Relaxed structures from a DFT study of Te on Ge's site at the extrinsic stacking fault on (111) in Ge (Fd-3m)

They can include metastable forms, forms that only their symmetry keeps from distorting, and reference structures, such as a clean host or a free molecule. Many lattices were held, and may come from another functional. Learned potentials proposed many of the starting structures, and made any amorphous part.

A periodic cell with the fault and a point defect at one site (167 Ge and 1 Te atoms), relaxed in r2SCAN:
168
Lattice="12.0491 -6.9566 0 0 13.9131 0 0 0 22.9983" pbc="T T T"
Ge 6.027 -3.479 2.439
Ge 10.03 -3.472 2.417
Ge 0.003 0.001 2.431
Ge 4.02 0.002 2.435
Ge 8.037 0.003 2.439
Ge 2.013 3.479 2.435
Ge 6.034 3.483 2.428
Ge 10.051 3.485 2.442
Ge 0.001 6.957 2.439
Ge 4.022 6.957 2.438
Ge 8.044 6.96 2.442
Ge 2.009 10.42 2.417
Ge 12.036 -4.626 3.221
Ge 4.032 2.327 3.25
Ge 2.013 12.735 3.221
Ge 8.034 -4.634 3.261
Ge 6.029 -1.157 3.252
Ge 10.043 -1.16 3.253
Ge 8.041 2.324 3.25
Ge 2.013 5.798 3.251
Ge 6.034 5.8 3.25
Ge 10.051 5.802 3.272
Ge 0.005 9.273 3.261
Ge 4.018 9.276 3.253
Ge 8.06 -4.642 5.722
Ge 2.015 -1.154 5.665
Ge 6.032 -1.168 5.711
Ge 10.045 -1.157 5.713
Ge 0.009 2.321 5.664
Ge 4.042 2.333 5.715
Ge 8.061 2.328 5.71
Ge 2.006 5.806 5.711
Ge 6.047 5.815 5.71
Ge 10.064 5.81 5.736
Ge 0.011 9.299 5.722
Ge 4.021 9.276 5.713
Ge 4.014 -2.313 6.518
Ge 8.039 -2.321 6.532
Ge 2.015 1.162 6.474
Ge 6.053 1.163 6.504
Ge 10.06 1.16 6.531
Ge 0.004 4.631 6.518
Ge 8.048 4.646 6.533
Ge 4.035 4.659 6.504
Ge 2.011 8.121 6.532
Ge 6.035 8.131 6.531
Ge 10.076 -5.789 6.565
Ge 0.025 11.619 6.565
Ge 0.984 0.567 8.564
Ge 9.988 -5.76 9.043
Ge 8.023 -2.339 9.01
Ge 12.037 -2.313 8.998
Ge 6.16 1.106 8.978
Ge 10.02 1.118 9.008
Ge 8.058 4.652 9.011
Ge 4.039 4.779 8.979
Ge 1.986 8.116 9.01
Ge 5.979 8.118 9.008
Ge 0.006 11.528 9.043
Ge 4.016 11.58 8.999
Ge 6.022 -1.19 9.845
Ge 10.021 -1.182 9.836
Te 3.85 2.223 9.788
Ge 12.008 2.259 9.844
Ge 1.981 5.809 9.844
Ge 10.067 5.811 9.827
Ge 3.988 9.268 9.836
Ge 7.961 9.268 9.844
Ge 12.004 -4.606 9.852
Ge 8.073 2.349 9.858
Ge 6.071 5.816 9.858
Ge 2.014 12.698 9.853
Ge 8.023 -4.63 12.296
Ge 12.042 -4.641 12.297
Ge 6.035 -1.163 12.3
Ge 10.047 -1.166 12.291
Ge 8.056 2.313 12.308
Ge 2.011 5.807 12.299
Ge 6.032 5.819 12.308
Ge 10.041 5.796 12.284
Ge 0.003 9.262 12.296
Ge 4.014 9.283 12.291
Ge 2.003 12.747 12.297
Ge 4.047 2.336 12.456
Ge 10.037 -3.479 13.125
Ge 4.018 -0.031 13.134
Ge 8.042 -0.007 13.123
Ge 12.046 -0.004 13.129
Ge 1.983 3.494 13.134
Ge 6.08 3.509 13.145
Ge 10.057 3.482 13.123
Ge 4.015 6.967 13.123
Ge 8.045 6.967 13.123
Ge 12.046 6.954 13.118
Ge 2.007 10.43 13.125
Ge 6.021 10.432 13.129
Ge 10.033 -3.479 15.603
Ge 0 -0.001 15.598
Ge 4.016 -0.003 15.613
Ge 8.035 -0.002 15.604
Ge 12.047 -0.007 15.606
Ge 2.006 3.478 15.613
Ge 6.034 3.483 15.623
Ge 10.045 3.479 15.602
Ge 4.017 6.958 15.604
Ge 8.036 6.959 15.602
Ge 2.005 10.427 15.603
Ge 6.019 10.435 15.606
Ge 12.043 -4.64 16.424
Ge 6.028 -1.16 16.427
Ge 10.041 -1.162 16.43
Ge 4.019 2.319 16.428
Ge 8.043 2.316 16.43
Ge 2.01 5.799 16.426
Ge 6.028 5.806 16.43
Ge 10.044 5.798 16.423
Ge -0.001 9.271 16.426
Ge 4.015 9.275 16.43
Ge 8.029 9.276 16.427
Ge 2.004 12.748 16.424
Ge 8.031 -4.637 18.883
Ge 2.009 -1.161 18.882
Ge 6.024 -1.158 18.882
Ge 10.041 -1.159 18.886
Ge 0 2.318 18.882
Ge 4.019 2.319 18.887
Ge 8.038 2.319 18.886
Ge 2.01 5.794 18.882
Ge 6.028 5.8 18.886
Ge 10.044 5.798 18.879
Ge 0.001 9.272 18.883
Ge 4.018 9.274 18.886
Ge 10.041 -5.797 19.698
Ge 4.018 -2.318 19.7
Ge 8.031 -2.317 19.698
Ge 2.01 1.159 19.7
Ge 6.029 1.161 19.701
Ge 10.045 1.159 19.706
Ge 0.002 4.637 19.7
Ge 4.021 4.64 19.7
Ge 8.039 4.64 19.699
Ge 2.01 8.112 19.697
Ge 6.027 8.118 19.706
Ge 0.001 11.592 19.698
Ge 10.042 -5.796 22.154
Ge 4.018 -2.318 22.158
Ge 8.029 -2.315 22.153
Ge 2.01 1.159 22.159
Ge 6.029 1.162 22.158
Ge 10.044 1.161 22.164
Ge 0.002 4.637 22.158
Ge 4.021 4.639 22.157
Ge 8.041 4.641 22.156
Ge 2.011 8.109 22.152
Ge 6.028 8.116 22.164
Ge 0.003 11.593 22.154
Ge 6.026 -3.476 22.979
Ge 10.036 -3.474 22.963
Ge 0 -0.001 22.973
Ge 4.022 0.003 22.975
Ge 8.036 0.002 22.978
Ge 2.015 3.479 22.975
Ge 6.034 3.483 22.97
Ge 10.046 3.481 22.981
Ge 0.004 6.955 22.979
Ge 4.02 6.956 22.978
Ge 8.039 6.958 22.981
Ge 2.011 10.427 22.963

A periodic cell with the fault and a point defect at one site (167 Ge and 1 Te atoms), relaxed in r2SCAN:
168
Lattice="12.0491 -6.9566 0 0 13.9131 0 0 0 22.9983" pbc="T T T"
Ge 10.035 -3.474 2.428
Ge -0.001 0.002 2.432
Ge 4.016 0.008 2.437
Ge 8.032 0.001 2.433
Ge 12.044 0.007 2.426
Ge 2.013 3.477 2.437
Ge 6.021 3.478 2.435
Ge 10.046 3.483 2.427
Ge 4.015 6.958 2.433
Ge 8.037 6.962 2.427
Ge 2.007 10.431 2.428
Ge 6.026 10.43 2.426
Ge 12.044 -4.631 3.237
Ge 6.022 -1.165 3.237
Ge 10.041 -1.156 3.248
Ge 8.039 2.325 3.236
Ge 2.001 5.801 3.237
Ge 6.031 5.802 3.236
Ge 10.042 5.8 3.249
Ge 4.018 9.277 3.249
Ge 2.01 12.749 3.237
Ge 8.033 -4.636 3.25
Ge 4.019 2.322 3.272
Ge 0 9.278 3.25
Ge 8.031 -4.637 5.709
Ge 12.029 -4.629 5.689
Ge 6.028 -1.181 5.689
Ge 10.036 -1.154 5.708
Ge 8.052 2.328 5.688
Ge 12.047 2.32 5.709
Ge 1.99 5.813 5.689
Ge 6.04 5.812 5.688
Ge 10.045 5.802 5.709
Ge 4.017 9.271 5.708
Ge 2.004 12.735 5.689
Ge 4.018 2.322 5.753
Ge 10.039 -5.794 6.529
Ge 8.035 -2.32 6.529
Ge 12.046 -2.317 6.519
Ge 1.968 1.138 6.483
Ge 6.068 1.135 6.482
Ge 10.04 1.162 6.529
Ge 8.034 4.64 6.519
Ge 4.016 4.69 6.482
Ge 2.007 8.121 6.529
Ge 6.025 8.117 6.529
Ge 0 11.594 6.529
Ge 4.015 11.593 6.519
Ge 1.735 1.003 8.91
Ge 6.288 1 8.908
Ge 4.008 4.944 8.91
Ge 8.046 -2.339 9.002
Ge 12.035 -2.314 9
Ge 10.056 1.155 9.005
Ge 8.035 4.641 8.998
Ge 12.031 4.621 9.003
Ge 1.997 8.14 9.002
Ge 6.027 8.133 9.006
Ge 10.017 8.111 9.003
Ge 4.011 11.583 9
Ge 6.041 -1.225 9.848
Ge 10.027 -1.156 9.832
Te 4.014 2.317 9.799
Ge 8.089 2.334 9.848
Ge 12.046 2.32 9.835
Ge 1.958 5.846 9.848
Ge 6.064 5.841 9.849
Ge 10.044 5.8 9.832
Ge 4.012 9.265 9.833
Ge 8.032 9.274 9.835
Ge 11.983 -4.621 9.85
Ge 1.988 12.691 9.85
Ge 8.032 -4.637 12.291
Ge 12.037 -4.645 12.304
Ge 6.04 -1.163 12.302
Ge 10.046 -1.163 12.29
Ge 8.042 2.311 12.302
Ge 2.011 5.815 12.302
Ge 6.021 5.812 12.303
Ge 10.036 5.796 12.29
Ge -0.001 9.277 12.291
Ge 4.014 9.283 12.29
Ge 1.994 12.749 12.304
Ge 4.013 2.318 12.514
Ge 10.034 -3.477 13.126
Ge 4.017 -0.046 13.149
Ge 8.043 -0.004 13.129
Ge 12.044 0.005 13.123
Ge 1.967 3.504 13.148
Ge 6.061 3.501 13.149
Ge 10.045 3.481 13.123
Ge 4.017 6.97 13.129
Ge 8.036 6.961 13.124
Ge 12.039 6.952 13.129
Ge 2.004 10.431 13.126
Ge 6.025 10.43 13.123
Ge 10.035 -3.48 15.605
Ge 4.011 -0.016 15.624
Ge 8.029 -0.002 15.611
Ge 12.044 0 15.602
Ge 1.991 3.484 15.624
Ge 6.032 3.484 15.624
Ge 10.038 3.477 15.602
Ge 4.012 6.956 15.611
Ge 8.029 6.957 15.603
Ge 12.045 6.955 15.61
Ge 2.003 10.432 15.605
Ge 6.022 10.432 15.602
Ge 12.037 -4.641 16.435
Ge 6.027 -1.166 16.434
Ge 10.039 -1.161 16.425
Ge 4.012 2.318 16.418
Ge 8.037 2.315 16.433
Ge 12.045 2.318 16.425
Ge 2.003 5.805 16.433
Ge 6.022 5.805 16.434
Ge 10.037 5.796 16.425
Ge 4.014 9.277 16.426
Ge 8.029 9.274 16.425
Ge 1.998 12.746 16.435
Ge 12.045 -4.639 18.888
Ge 6.026 -1.16 18.887
Ge 10.04 -1.159 18.882
Ge 4.014 2.319 18.879
Ge 8.032 2.319 18.887
Ge 12.046 2.319 18.882
Ge 2.007 5.801 18.887
Ge 6.022 5.8 18.887
Ge 10.039 5.798 18.882
Ge 4.015 9.277 18.883
Ge 8.03 9.275 18.882
Ge 2.004 12.753 18.888
Ge 4.016 -2.317 19.701
Ge 8.034 -2.32 19.7
Ge 2.007 1.161 19.7
Ge 6.022 1.161 19.699
Ge 10.04 1.16 19.7
Ge 0 4.639 19.701
Ge 4.015 4.637 19.7
Ge 8.032 4.639 19.7
Ge 12.046 4.637 19.7
Ge 2.006 8.12 19.699
Ge 6.023 8.118 19.701
Ge 10.038 8.116 19.7
Ge 10.039 -5.796 22.157
Ge 4.015 -2.317 22.159
Ge 8.032 -2.317 22.156
Ge 2.007 1.161 22.158
Ge 6.022 1.161 22.157
Ge 10.038 1.161 22.156
Ge -0.001 4.639 22.159
Ge 4.015 4.638 22.158
Ge 8.031 4.64 22.157
Ge 12.047 4.639 22.156
Ge 2.007 8.118 22.156
Ge 6.022 8.117 22.157
Ge 12.048 -6.955 22.974
Ge 6.024 -3.478 22.97
Ge 10.039 -3.475 22.971
Ge 4.016 0.004 22.977
Ge 8.032 0.001 22.974
Ge 12.047 0.003 22.97
Ge 2.009 3.479 22.977
Ge 6.023 3.479 22.976
Ge 10.042 3.481 22.971
Ge 4.015 6.959 22.975
Ge 8.034 6.96 22.971
Ge 2.007 10.435 22.971

A periodic cell with the fault and a point defect at one site (167 Ge and 1 Te atoms), relaxed in r2SCAN:
168
Lattice="12.0491 -6.9566 0 0 13.9131 0 0 0 22.9983" pbc="T T T"
Ge 6.028 -3.473 2.438
Ge 10.023 -3.465 2.41
Ge 0.001 0 2.428
Ge 4.03 0.004 2.433
Ge 8.04 0.008 2.439
Ge 2.019 3.486 2.433
Ge 6.042 3.487 2.428
Ge 10.048 3.483 2.443
Ge 0.008 6.956 2.438
Ge 4.028 6.957 2.439
Ge 8.041 6.959 2.444
Ge 2.012 10.412 2.41
Ge 12.034 -4.62 3.201
Ge 4.035 2.329 3.246
Ge 2.017 12.73 3.201
Ge 8.034 -4.633 3.257
Ge 6.036 -1.154 3.259
Ge 10.046 -1.156 3.254
Ge 8.041 2.325 3.265
Ge 2.019 5.802 3.259
Ge 6.034 5.8 3.265
Ge 10.05 5.801 3.27
Ge 0.005 9.273 3.257
Ge 4.023 9.277 3.253
Ge 12.009 -4.607 5.649
Ge 2.015 12.703 5.649
Ge 8.042 -4.629 5.717
Ge 10.044 -1.153 5.713
Ge 6.042 -1.143 5.716
Ge 8.049 2.324 5.724
Ge 4.119 2.377 5.711
Ge 2.031 5.803 5.716
Ge 6.038 5.808 5.724
Ge 10.049 5.801 5.734
Ge 0.013 9.278 5.716
Ge 4.024 9.274 5.713
Ge 2.043 1.179 6.222
Ge 4.037 -2.315 6.522
Ge 8.041 -2.314 6.542
Ge 10.056 1.161 6.541
Ge 0.014 4.652 6.522
Ge 2.017 8.119 6.542
Ge 6.034 8.127 6.541
Ge 10.047 -5.792 6.554
Ge 6.066 1.158 6.582
Ge 8.041 4.642 6.554
Ge 4.037 4.673 6.582
Ge 0.008 11.596 6.554
Te 1.229 0.709 8.66
Ge 4.096 -2.342 9.001
Ge 8.022 -2.318 9.02
Ge 10.007 1.136 9.019
Ge 12.002 4.524 9.036
Ge 8.032 4.637 9.034
Ge 0.02 4.717 9.002
Ge 2.004 8.105 9.02
Ge 5.987 8.097 9.019
Ge 9.92 8.131 9.036
Ge 5.974 1.225 9.06
Ge 4.049 4.56 9.06
Ge 10.021 -1.163 9.845
Ge 6.051 -1.107 9.842
Ge 3.806 2.197 9.762
Ge 8.024 2.315 9.844
Ge 2.068 5.793 9.842
Ge 6.018 5.79 9.844
Ge 10.041 5.797 9.848
Ge 4.004 9.26 9.844
Ge 11.798 -4.481 9.94
Ge 12.016 2.228 9.855
Ge 7.939 9.291 9.855
Ge 2.019 12.457 9.94
Ge 4.058 2.342 12.22
Ge 8.029 -4.631 12.307
Ge 6.028 -1.155 12.298
Ge 10.048 -1.151 12.302
Ge 8.037 2.327 12.298
Ge 2.015 5.797 12.298
Ge 6.035 5.795 12.298
Ge 10.035 5.793 12.302
Ge 0.005 9.267 12.307
Ge 4.028 9.276 12.301
Ge 2.038 -1.147 12.367
Ge 0.026 2.338 12.367
Ge 6.027 -3.469 13.13
Ge 10.035 -3.465 13.135
Ge 4.048 0.049 13.122
Ge 8.036 0.007 13.119
Ge 2.067 3.48 13.122
Ge 6.031 3.481 13.134
Ge 10.047 3.472 13.123
Ge 0.01 6.953 13.13
Ge 4.025 6.954 13.119
Ge 8.031 6.964 13.124
Ge 12.041 6.952 13.121
Ge 2.017 10.423 13.134
Ge 6.026 -3.471 15.607
Ge 10.042 -3.473 15.614
Ge 0.007 0.004 15.604
Ge 4.026 0.01 15.599
Ge 8.04 0.005 15.601
Ge 2.023 3.48 15.599
Ge 6.044 3.489 15.608
Ge 10.048 3.48 15.602
Ge 0.008 6.953 15.607
Ge 4.026 6.959 15.6
Ge 8.039 6.961 15.602
Ge 2.014 10.432 15.614
Ge 8.034 -4.635 16.427
Ge 2.02 -1.155 16.42
Ge 6.031 -1.151 16.422
Ge 10.046 -1.153 16.429
Ge 0.011 2.326 16.42
Ge 4.033 2.328 16.426
Ge 8.044 2.322 16.431
Ge 2.02 5.798 16.422
Ge 6.033 5.804 16.43
Ge 10.048 5.8 16.421
Ge 0.004 9.274 16.426
Ge 4.025 9.275 16.429
Ge 8.036 -4.633 18.883
Ge 2.014 -1.156 18.879
Ge 6.029 -1.153 18.878
Ge 10.046 -1.155 18.886
Ge 0.007 2.321 18.879
Ge 4.026 2.323 18.882
Ge 8.043 2.321 18.886
Ge 2.017 5.796 18.878
Ge 6.032 5.804 18.886
Ge 10.048 5.8 18.878
Ge 0.006 9.275 18.883
Ge 4.024 9.276 18.885
Ge 10.047 -5.794 19.695
Ge 4.023 -2.315 19.697
Ge 8.035 -2.312 19.695
Ge 2.017 1.164 19.698
Ge 6.033 1.164 19.7
Ge 10.049 1.163 19.708
Ge 0.008 4.64 19.696
Ge 4.026 4.641 19.7
Ge 8.042 4.642 19.698
Ge 2.016 8.113 19.694
Ge 6.033 8.12 19.708
Ge 0.007 11.596 19.695
Ge 8.031 -2.31 22.15
Ge 2.016 8.109 22.149
Ge 10.044 -5.794 22.152
Ge 4.022 -2.316 22.155
Ge 2.014 1.162 22.157
Ge 6.033 1.164 22.157
Ge 10.049 1.163 22.165
Ge 0.006 4.64 22.155
Ge 4.026 4.641 22.157
Ge 8.044 4.643 22.155
Ge 6.033 8.12 22.165
Ge 0.005 11.594 22.152
Ge 6.03 -3.473 22.979
Ge 10.038 -3.471 22.957
Ge 0.004 0.001 22.969
Ge 4.025 0.005 22.973
Ge 8.04 0.006 22.979
Ge 2.018 3.482 22.973
Ge 6.037 3.484 22.971
Ge 10.049 3.483 22.981
Ge 0.009 6.957 22.978
Ge 4.025 6.958 22.979
Ge 8.042 6.959 22.982
Ge 2.014 10.427 22.956

A periodic cell with the fault and a point defect at one site (167 Ge and 1 Te atoms), relaxed in r2SCAN:
168
Lattice="12.0491 -6.9566 0 0 13.9131 0 0 0 22.9983" pbc="T T T"
Ge 6.03 -3.476 2.436
Ge 10.034 -3.465 2.415
Ge 0.005 0.002 2.434
Ge 4.026 0.002 2.435
Ge 8.038 0.005 2.436
Ge 2.016 3.485 2.435
Ge 6.048 3.491 2.41
Ge 10.051 3.482 2.436
Ge 0.005 6.959 2.436
Ge 4.024 6.957 2.436
Ge 8.042 6.962 2.436
Ge 2.017 10.421 2.415
Ge 8.038 -4.632 3.247
Ge 12.044 -4.626 3.221
Ge 10.045 -1.153 3.246
Ge 4.04 2.332 3.218
Ge 8.044 2.326 3.244
Ge 6.037 5.802 3.244
Ge 0.009 9.276 3.247
Ge 4.025 9.275 3.246
Ge 2.016 12.742 3.221
Ge 6.033 -1.158 3.252
Ge 2.014 5.803 3.252
Ge 10.047 5.8 3.252
Ge 8.035 -4.629 5.703
Ge 12.014 -4.607 5.67
Ge 6.037 -1.159 5.708
Ge 10.043 -1.149 5.701
Ge 8.051 2.328 5.699
Ge 4.077 2.353 5.667
Ge 2.016 5.806 5.708
Ge 6.042 5.807 5.699
Ge 10.045 5.799 5.708
Ge 0.009 9.272 5.703
Ge 4.027 9.27 5.701
Ge 2.019 12.707 5.67
Ge 2.026 1.169 6.208
Ge 10.039 -5.795 6.527
Ge 4.033 -2.326 6.527
Ge 8.045 -2.314 6.535
Ge 6.05 1.161 6.524
Ge 10.05 1.166 6.528
Ge 8.04 4.641 6.534
Ge 0.003 4.654 6.527
Ge 4.031 4.657 6.524
Ge 2.019 8.123 6.535
Ge 6.035 8.119 6.528
Ge 0.002 11.591 6.527
Ge 8.042 -2.32 9.015
Ge 12.031 -2.259 9.004
Ge 6.086 1.142 9.001
Te 2.011 1.16 8.994
Ge 10.04 1.162 9.008
Ge 8.032 4.636 9.014
Ge 12.011 4.596 9.003
Ge 4.033 4.698 9.001
Ge 2.013 8.123 9.015
Ge 6.027 8.112 9.008
Ge 9.987 8.103 9.003
Ge 4.06 11.546 9.004
Ge 10.023 -1.138 9.85
Ge 8.057 2.328 9.849
Ge 6.045 5.812 9.849
Ge 4.027 9.248 9.85
Ge -0.001 9.255 9.848
Ge 8.015 9.284 9.848
Ge 11.828 -4.504 9.929
Ge 6.036 -1.165 9.854
Ge 4.247 2.451 9.924
Ge 2.01 5.808 9.854
Ge 10.039 5.795 9.854
Ge 2.014 12.494 9.929
Ge 8.038 -4.637 12.303
Ge 6.04 -1.165 12.308
Ge 10.045 -1.156 12.302
Ge 8.037 2.319 12.302
Ge 2.012 5.812 12.308
Ge 6.027 5.799 12.302
Ge 10.034 5.792 12.308
Ge 0.003 9.278 12.303
Ge 4.022 9.275 12.302
Ge 12.034 -4.625 12.354
Ge 4.033 2.328 12.352
Ge 2.012 12.733 12.354
Ge 4.033 -0.008 13.128
Ge 8.041 0.004 13.133
Ge 2.01 3.495 13.128
Ge 6.046 3.489 13.15
Ge 10.044 3.475 13.131
Ge -0.001 6.961 13.131
Ge 4.025 6.96 13.133
Ge 8.032 6.96 13.131
Ge 12.04 6.951 13.127
Ge 6.029 10.43 13.131
Ge 10.025 -3.464 13.154
Ge 2.013 10.412 13.154
Ge 10.028 -3.474 15.633
Ge 0 -0.001 15.61
Ge 4.014 -0.002 15.611
Ge 8.033 0.002 15.614
Ge 12.044 -0.003 15.612
Ge 2.006 3.476 15.611
Ge 6.032 3.481 15.63
Ge 10.041 3.475 15.613
Ge 4.019 6.954 15.614
Ge 8.031 6.957 15.613
Ge 2.007 10.42 15.633
Ge 6.02 10.431 15.612
Ge 12.046 -4.637 16.431
Ge 6.025 -1.161 16.426
Ge 10.038 -1.155 16.443
Ge 4.017 2.318 16.429
Ge 8.038 2.318 16.441
Ge 12.044 2.311 16.441
Ge 2.008 5.797 16.426
Ge 6.028 5.8 16.441
Ge 10.041 5.796 16.425
Ge 4.02 9.269 16.443
Ge 8.025 9.273 16.441
Ge 2.008 12.749 16.431
Ge 8.032 -4.639 18.892
Ge 2.011 -1.158 18.886
Ge 6.026 -1.157 18.879
Ge 10.045 -1.154 18.893
Ge 0.003 2.32 18.886
Ge 4.019 2.319 18.884
Ge 8.038 2.319 18.893
Ge 2.011 5.796 18.879
Ge 6.028 5.801 18.893
Ge 10.047 5.8 18.878
Ge -0.001 9.274 18.892
Ge 4.023 9.275 18.893
Ge 10.045 -5.796 19.698
Ge 4.021 -2.317 19.7
Ge 8.034 -2.315 19.695
Ge 2.012 1.161 19.703
Ge 6.028 1.16 19.697
Ge 10.044 1.161 19.713
Ge 0.005 4.639 19.7
Ge 4.019 4.639 19.697
Ge 8.042 4.642 19.695
Ge 2.012 8.114 19.695
Ge 6.028 8.117 19.714
Ge 0.004 11.596 19.698
Ge 10.045 -5.795 22.155
Ge 4.021 -2.317 22.157
Ge 8.032 -2.314 22.151
Ge 2.013 1.162 22.161
Ge 6.03 1.161 22.154
Ge 10.045 1.162 22.168
Ge 0.004 4.64 22.157
Ge 4.021 4.64 22.154
Ge 8.045 4.644 22.151
Ge 2.013 8.112 22.151
Ge 6.029 8.117 22.169
Ge 0.005 11.595 22.155
Ge 6.03 -3.475 22.978
Ge 10.04 -3.472 22.96
Ge 0.005 0.002 22.974
Ge 4.023 0.002 22.975
Ge 8.036 0.002 22.977
Ge 2.014 3.482 22.975
Ge 6.038 3.485 22.957
Ge 10.048 3.482 22.978
Ge 0.006 6.958 22.978
Ge 4.021 6.958 22.977
Ge 8.04 6.96 22.978
Ge 2.014 10.43 22.96

A periodic cell with the fault and a point defect at one site (167 Ge and 1 Te atoms), relaxed in r2SCAN:
168
Lattice="12.0491 -6.9566 0 0 13.9131 0 0 0 22.9983" pbc="T T T"
Ge 6.02 -3.474 2.446
Ge 10.026 -3.47 2.431
Ge 4.017 -0.001 2.431
Ge 8.026 0.002 2.446
Ge 12.039 0 2.442
Ge 2 3.486 2.436
Ge 6.045 3.492 2.412
Ge 10.039 3.483 2.441
Ge 4.011 6.955 2.441
Ge 8.027 6.965 2.441
Ge 12.038 6.96 2.436
Ge 2.006 10.411 2.412
Ge 12.033 -4.628 3.248
Ge 4.035 2.337 3.203
Ge 2.002 12.729 3.203
Ge 8.028 -4.632 3.267
Ge 6.019 -1.155 3.274
Ge 10.034 -1.157 3.267
Ge 8.034 2.323 3.259
Ge 12.046 2.319 3.256
Ge 2 5.802 3.261
Ge 6.022 5.801 3.257
Ge 10.033 5.803 3.261
Ge 4.015 9.273 3.259
Ge 11.948 -4.58 5.714
Ge 6.017 -1.156 5.738
Ge 10.028 -1.15 5.727
Ge 4.057 2.349 5.651
Ge 8.024 2.326 5.718
Ge 12.043 2.317 5.716
Ge 1.986 5.802 5.718
Ge 6.022 5.802 5.716
Ge 10.024 5.812 5.719
Ge 4.005 9.278 5.719
Ge 8.017 9.28 5.727
Ge 2.002 12.701 5.65
Ge 1.976 1.177 6.225
Ge 10.033 1.17 6.544
Ge 8.027 4.641 6.544
Ge 12.031 4.641 6.525
Ge 4.004 4.652 6.525
Ge 2.002 8.118 6.544
Ge 6.012 8.118 6.543
Ge 8.027 -2.316 6.557
Ge 12.031 -2.285 6.584
Ge 6.02 1.165 6.557
Ge 10.002 8.114 6.585
Ge 4.01 11.595 6.557
Te 2.789 0.707 8.661
Ge 8.035 -2.321 9.038
Ge 10.083 1.143 9.021
Ge 6.148 1.172 9.039
Ge 8.045 4.635 9.023
Ge 11.97 4.614 9.004
Ge 3.996 4.717 9.005
Ge 2.017 8.102 9.023
Ge 6.063 8.09 9.02
Ge 4.064 11.479 9.039
Ge 10.095 -5.733 9.063
Ge 12.019 -2.397 9.062
Ge 8.043 -4.643 9.846
Ge 6.023 -1.162 9.85
Ge 10.049 -1.167 9.845
Ge 0.21 2.198 9.765
Ge 1.948 5.791 9.845
Ge 6.044 5.791 9.846
Ge 10.013 5.848 9.844
Ge 0.016 9.26 9.846
Ge 8.129 2.332 9.859
Ge 4.269 2.475 9.942
Ge 4.053 9.182 9.858
Ge 1.997 12.456 9.941
Ge 12.013 -4.616 12.223
Ge 8.033 -4.63 12.3
Ge 6.034 -1.165 12.303
Ge 10.036 -1.163 12.299
Ge 8.042 2.324 12.31
Ge 12.042 2.319 12.303
Ge 2.005 5.797 12.301
Ge 6.022 5.804 12.304
Ge 10.04 5.8 12.3
Ge 4.017 9.265 12.309
Ge 3.994 2.337 12.369
Ge 1.983 12.764 12.369
Ge 12.02 -6.909 13.124
Ge 10.038 -3.477 13.135
Ge 4.027 -0.006 13.123
Ge 8.037 0.004 13.126
Ge 12.042 -0.003 13.121
Ge 1.952 3.479 13.125
Ge 6.033 3.489 13.137
Ge 10.041 3.486 13.134
Ge 4.009 6.952 13.133
Ge 8.031 6.963 13.122
Ge 2.002 10.421 13.137
Ge 6.022 10.428 13.126
Ge 12.04 -6.947 15.601
Ge 10.023 -3.469 15.61
Ge 4.01 0.003 15.606
Ge 8.028 0.004 15.605
Ge 12.041 0.001 15.603
Ge 1.994 3.48 15.602
Ge 6.024 3.483 15.616
Ge 10.04 3.484 15.611
Ge 4.009 6.953 15.61
Ge 8.027 6.961 15.603
Ge 2.003 10.432 15.616
Ge 6.018 10.436 15.606
Ge 12.035 -4.63 16.429
Ge 1.999 -1.155 16.423
Ge 6.02 -1.156 16.423
Ge 10.035 -1.154 16.433
Ge 4.008 2.325 16.423
Ge 8.033 2.321 16.43
Ge 12.042 2.318 16.432
Ge 2 5.797 16.426
Ge 6.022 5.804 16.432
Ge 10.037 5.804 16.426
Ge 4.014 9.274 16.429
Ge 8.025 9.278 16.433
Ge 12.04 -4.633 18.885
Ge 2.002 -1.156 18.881
Ge 6.019 -1.156 18.88
Ge 10.034 -1.152 18.888
Ge 4.009 2.321 18.882
Ge 8.029 2.322 18.886
Ge 12.042 2.32 18.888
Ge 2 5.797 18.881
Ge 6.019 5.802 18.888
Ge 10.037 5.803 18.881
Ge 4.011 9.276 18.886
Ge 8.023 9.277 18.888
Ge 10.034 -5.793 19.703
Ge 4.012 -2.316 19.698
Ge 8.026 -2.315 19.7
Ge 12.042 -2.315 19.703
Ge 2.001 1.164 19.7
Ge 6.019 1.162 19.698
Ge 10.035 1.164 19.71
Ge 4.01 4.641 19.7
Ge 8.031 4.644 19.697
Ge 12.044 4.642 19.699
Ge 2.002 8.114 19.697
Ge 6.018 8.119 19.71
Ge 10.033 -5.792 22.159
Ge 8.023 -2.313 22.158
Ge 12.041 -2.315 22.159
Ge 2.003 1.162 22.159
Ge 6.022 1.162 22.155
Ge 10.034 1.164 22.167
Ge 4.011 4.641 22.157
Ge 8.035 4.647 22.152
Ge 12.043 4.641 22.157
Ge 2.001 8.109 22.152
Ge 6.017 8.12 22.167
Ge 4.012 11.595 22.155
Ge 12.042 -6.952 22.976
Ge 6.019 -3.473 22.984
Ge 10.031 -3.472 22.973
Ge 4.014 0.002 22.972
Ge 8.025 0.003 22.984
Ge 12.042 0.002 22.982
Ge 2.001 3.482 22.976
Ge 6.029 3.487 22.959
Ge 10.037 3.484 22.981
Ge 4.01 6.958 22.981
Ge 8.027 6.962 22.982
Ge 2.004 10.428 22.959
